Relaxed structures: C2/m Ga4GeO8(20-1) on P63/m Ca5P3O12F(0001)

3 cells of Ga4GeO8(20-1) on 1 of Ca5P3O12F(0001), with [132] along [11-20]; the film is strained by +4.6% and +3.3% in the plane and −4.0% along its normal. The learned potential PET-MAD placed the film on the substrate, for up to three pairs of terminations. DFT then relaxed up to 6 Å on each side of the interface, with the rest of the substrate held and the rest of the film rigid, and the same atoms of each slab alone.

The interface (30 Ca, 6 F, 36 Ga, 9 Ge, 144 O and 18 P atoms), relaxed in r2SCAN+rVV10:
243
Lattice="9.3198 0 0 -4.6599 8.0712 0 0 0 51.84" pbc="T T F"
Ca -0.002 5.385 6.708
O 0.599 2.979 6.852
O -2.385 6.06 6.852
O 1.78 7.106 6.858
F 9.316 0.003 7.967
O 5.794 1.25 8.007
O 2.843 2.431 7.999
O 5.342 4.39 8.003
P 1.505 3.161 8.092
P -2.68 5.188 8.095
P 1.169 7.797 8.098
Ca 2.273 0.076 8.196
Ca 8.113 1.938 8.197
Ca 3.584 6.063 8.198
O -1.429 4.275 8.264
O 1.674 4.7 8.257
O -0.251 7.175 8.259
O 0.726 2.654 9.33
O -2.732 6.121 9.33
O 1.994 7.368 9.336
Ca 4.656 2.688 9.579
Ca 0.002 5.382 9.92
O 2.745 0.689 10.323
O 7.361 2.03 10.326
O 3.88 5.354 10.325
P 3.574 0.254 11.541
O 4.924 0.996 11.496
Ca 1.086 2.004 11.546
P 7.316 2.968 11.54
O 3.061 3.311 11.496
O 5.997 3.764 11.492
P 3.091 4.85 11.541
Ca -3.469 6.124 11.547
Ca 2.382 8.01 11.548
O -0.786 3.91 11.557
O 1.667 5.435 11.559
O -0.881 6.799 11.555
F -4.657 8.069 11.569
O 2.783 0.693 12.784
O 7.328 2.063 12.784
O 3.869 5.314 12.784
Ca 4.66 2.69 13.266
Ca 0 5.381 13.257
O 0.791 2.757 13.739
O -2.668 6.008 13.739
O 1.877 7.378 13.739
F 0 0 14.976
Ca 2.283 0.06 14.976
O 5.542 1.277 14.976
Ca 8.126 1.947 14.976
O 2.995 2.633 14.976
P 1.577 3.216 14.976
O 5.443 4.161 14.976
O -1.344 4.298 14.976
O 1.61 4.758 14.976
P -2.663 5.098 14.976
Ca 3.571 6.064 14.976
O -0.266 7.086 14.976
P 1.086 7.828 14.976
O 0.791 2.757 16.213
O -2.668 6.008 16.213
O 1.877 7.378 16.213
Ca 4.66 2.69 16.686
Ca 0 5.381 16.696
O 2.783 0.693 17.169
O 7.328 2.063 17.169
O 3.869 5.314 17.169
F 0 0 18.406
P 3.574 0.243 18.406
O 4.926 0.985 18.406
Ca 1.089 2.007 18.406
P 7.323 2.974 18.406
O 3.05 3.313 18.406
O 6.004 3.774 18.406
O -0.783 3.91 18.406
P 3.083 4.855 18.406
O 1.665 5.438 18.406
Ca -3.466 6.124 18.406
O -0.882 6.794 18.406
Ca 2.377 8.011 18.406
O 2.783 0.693 19.643
O 7.328 2.063 19.643
O 3.869 5.314 19.643
Ca 4.66 2.69 20.125
Ca 0 5.381 20.116
O 0.791 2.757 20.598
O -2.668 6.008 20.598
O 1.877 7.378 20.598
F 4.602 7.982 21.713
Ca 2.194 0.061 21.773
O 5.542 1.296 21.801
Ca 8.125 1.917 21.802
O 3.034 2.61 21.813
O 5.46 4.211 21.848
O -0.317 7.136 21.82
P 1.052 7.847 21.814
P 1.577 3.116 21.87
O -1.321 4.316 21.888
P -2.628 5.129 21.864
Ca 3.508 6.004 21.862
O 1.534 4.645 22.058
O 0.885 2.325 22.988
O -2.615 6.106 23.07
O 1.804 7.356 23.067
Ca 4.679 2.806 23.527
Ca 0.029 5.593 23.825
O 7.203 1.987 23.897
O 3.934 5.244 23.988
P 7.324 2.994 25.044
O -0.667 3.734 25.021
O 6.104 3.921 24.995
F 9.054 0.064 25.113
O 2.491 0.388 25.12
O 4.86 1.22 25.227
Ca 0.993 2.065 25.227
Ca -3.538 6.339 25.209
Ca 2.177 8.01 25.215
O 2.989 3.312 25.27
P 3.161 4.858 25.278
O 1.839 5.603 25.326
P 3.811 0.292 25.889
O -0.348 6.934 25.856
O 7.19 2.138 26.362
O 4.066 5.192 26.478
Ca 4.984 3.083 26.971
O 3.743 0.896 27.363
O 0.295 2.097 27.416
O -2.071 4.515 27.398
O -3.315 7.236 27.378
Ga -1.142 3.078 27.909
Ga 0.568 0.522 28.228
Ga -2.595 5.909 28.326
O 6.839 2.369 29.139
O 3.739 7.816 29.131
O 5.255 5.079 29.213
Ga 3.796 0.639 29.282
O 0.295 4.042 29.327
O 1.86 1.309 29.416
O -1.214 6.668 29.352
O 4.075 2.664 29.458
Ga 2.18 3.331 29.576
O 2.515 5.287 29.607
Ga 0.695 6.004 29.589
O 0.98 7.953 29.562
Ge 7.189 0.813 30.204
Ge 4.077 6.196 30.238
Ge 5.629 3.522 30.315
O -0.596 1.698 30.92
O -2.146 4.413 30.929
O -3.682 7.083 30.889
Ga 1.206 0.931 31.217
Ga -0.401 3.612 31.173
Ga -1.863 6.372 31.226
O 3.287 0.324 31.318
O 5.925 1.911 31.371
O 1.709 3.026 31.403
O 4.405 4.568 31.428
O 0.159 5.734 31.413
O 2.865 7.271 31.377
Ga 4.597 1.097 32.394
Ga 3.067 3.801 32.442
Ga 1.538 6.505 32.433
O 1.043 0.863 33.114
O -0.51 3.554 33.114
O -2.063 6.244 33.114
O 3.801 2.431 33.391
O 2.248 5.121 33.391
O 0.695 7.811 33.391
Ga 0.19 2.17 34.097
Ga -1.364 4.86 34.097
Ga -2.917 7.55 34.097
O 8.11 1.355 35.019
O 6.557 4.045 35.019
O 5.003 6.736 35.019
O 3.105 0.24 35.162
O 1.552 2.93 35.162
O -0.002 5.62 35.162
Ga 3.585 2.313 35.294
Ga 2.032 5.003 35.294
Ga 0.478 7.694 35.294
O 5.381 1.56 35.599
O 3.828 4.25 35.599
O 2.274 6.941 35.599
Ge 6.938 2.457 36.164
Ge 5.385 5.147 36.164
Ge 3.832 7.837 36.164
O 0.728 0.666 36.731
O -0.825 3.356 36.731
O -2.379 6.046 36.731
Ga 0.973 2.601 37.036
Ga -0.581 5.292 37.036
Ga -2.134 7.982 37.036
O 3.003 1.989 37.168
O 1.45 4.679 37.168
O -0.104 7.369 37.168
O 7.32 0.873 37.311
O 5.766 3.564 37.311
O 4.213 6.254 37.311
Ga 5.918 0.059 38.231
Ga 4.364 2.75 38.231
Ga 2.811 5.44 38.231
O 0.752 2.489 38.938
O -0.801 5.179 38.938
O -2.355 7.87 38.938
O 5.063 1.366 39.215
O 3.51 4.056 39.215
O 1.957 6.747 39.215
Ga 1.497 1.125 39.907
Ga -0.056 3.815 39.907
Ga -1.61 6.505 39.907
O 2.866 1.905 40.938
O 1.313 4.595 40.938
O -0.24 7.286 40.938
O 0.195 0.367 40.993
O -1.358 3.058 40.993
O -2.912 5.748 40.993
Ga 4.97 1.317 41.139
Ga 3.417 4.008 41.139
Ga 1.863 6.698 41.139
O 6.731 0.542 41.411
O 5.178 3.233 41.411
O 3.625 5.923 41.411
Ge 8.262 1.427 42.146
Ge 6.709 4.117 42.146
Ge 5.155 6.808 42.146
Ga 2.357 1.609 42.757
O 0.524 2.345 42.81
Ga 0.804 4.299 42.757
O -1.03 5.036 42.81
Ga -0.749 6.99 42.757
O -2.583 7.726 42.81
O 4.28 0.923 42.997
O 2.727 3.614 42.997
O 1.173 6.304 42.997
O 7.049 2.521 43.199
O 5.496 5.212 43.199
O 3.943 7.902 43.199
Ga 5.638 1.709 44.264
Ga 4.084 4.4 44.264
Ga 2.531 7.09 44.264
O 6.278 0.285 45.079
O 4.724 2.976 45.079
O 3.171 5.666 45.079

The strained slab of C2/m Ga4GeO8(20-1) alone (36 Ga, 9 Ge and 72 O atoms), relaxed in r2SCAN+rVV10:
117
Lattice="9.3198 0 0 -4.6599 8.0712 0 0 0 32" pbc="T T F"
O -0.117 1.967 7.096
O -1.67 4.657 7.096
O -3.224 7.348 7.097
Ga 0.532 0.548 7.909
Ga -1.021 3.238 7.909
Ga -2.575 5.928 7.909
O 6.891 2.426 8.979
O 5.336 5.116 8.979
O 3.784 7.807 8.979
O 1.892 1.331 9.173
O 0.338 4.022 9.173
O -1.215 6.712 9.172
Ga 3.814 0.648 9.417
O 4.092 2.601 9.378
Ga 2.261 3.338 9.416
O 2.539 5.291 9.377
Ga 0.707 6.029 9.417
O 0.986 7.982 9.378
Ge 7.229 0.827 10.029
Ge 5.676 3.518 10.028
Ge 4.122 6.208 10.028
O -0.559 1.714 10.761
O -2.112 4.403 10.762
O -3.666 7.094 10.761
Ga 1.2 0.937 11.03
Ga -0.353 3.627 11.03
Ga -1.907 6.317 11.03
O 3.304 0.35 11.233
O 5.981 1.894 11.186
O 1.751 3.041 11.233
O 4.428 4.585 11.186
O 0.197 5.731 11.234
O 2.874 7.275 11.186
Ga 4.678 1.133 12.261
Ga 3.125 3.824 12.261
Ga 1.572 6.514 12.261
O 1.101 0.886 12.95
O -0.453 3.577 12.95
O -2.006 6.267 12.95
O 3.859 2.454 13.228
O 2.306 5.144 13.228
O 0.752 7.834 13.228
Ga 0.247 2.192 13.934
Ga -1.306 4.883 13.934
Ga -2.859 7.573 13.934
O 8.167 1.378 14.856
O 6.614 4.068 14.856
O 5.061 6.759 14.856
O 3.163 0.262 14.999
O 1.609 2.953 14.999
O 0.056 5.643 14.999
Ga 3.643 2.336 15.13
Ga 2.089 5.026 15.13
Ga 0.536 7.717 15.13
O 5.439 1.583 15.435
O 3.885 4.273 15.435
O 2.332 6.964 15.435
Ge 6.996 2.479 16.001
Ge 5.443 5.17 16.001
Ge 3.889 7.86 16.001
O 0.786 0.689 16.567
O -0.768 3.379 16.567
O -2.321 6.069 16.567
Ga 1.03 2.624 16.872
Ga -0.523 5.315 16.872
Ga -2.076 8.005 16.872
O 3.061 2.012 17.005
O 1.507 4.702 17.005
O -0.046 7.392 17.005
O 7.377 0.896 17.148
O 5.824 3.587 17.148
O 4.271 6.277 17.148
Ga 5.975 0.082 18.068
Ga 4.422 2.773 18.068
Ga 2.869 5.463 18.068
O 0.81 2.512 18.774
O -0.744 5.202 18.774
O -2.297 7.893 18.774
O 5.121 1.389 19.052
O 3.568 4.079 19.052
O 2.014 6.769 19.052
Ga 1.554 1.147 19.744
Ga 0.001 3.838 19.744
Ga -1.552 6.528 19.744
O 0.253 0.39 20.829
O 2.924 1.928 20.775
O -1.301 3.081 20.829
O 1.371 4.618 20.775
O -2.854 5.771 20.829
O -0.182 7.309 20.775
Ga 5.028 1.34 20.975
Ga 3.474 4.03 20.975
Ga 1.921 6.721 20.975
O 6.789 0.565 21.248
O 5.236 3.256 21.248
O 3.683 5.946 21.248
Ge 8.32 1.45 21.983
Ge 6.766 4.14 21.983
Ge 5.213 6.83 21.983
Ga 2.415 1.632 22.593
O 0.581 2.368 22.647
Ga 0.861 4.322 22.593
O -0.972 5.059 22.647
Ga -0.692 7.013 22.593
O -2.525 7.749 22.647
O 4.338 0.946 22.834
O 2.784 3.636 22.834
O 1.231 6.327 22.834
O 7.107 2.544 23.036
O 5.554 5.234 23.036
O 4 7.925 23.036
Ga 5.695 1.732 24.101
Ga 4.142 4.423 24.101
Ga 2.589 7.113 24.101
O 6.335 0.308 24.915
O 4.782 2.998 24.915
O 3.229 5.689 24.915
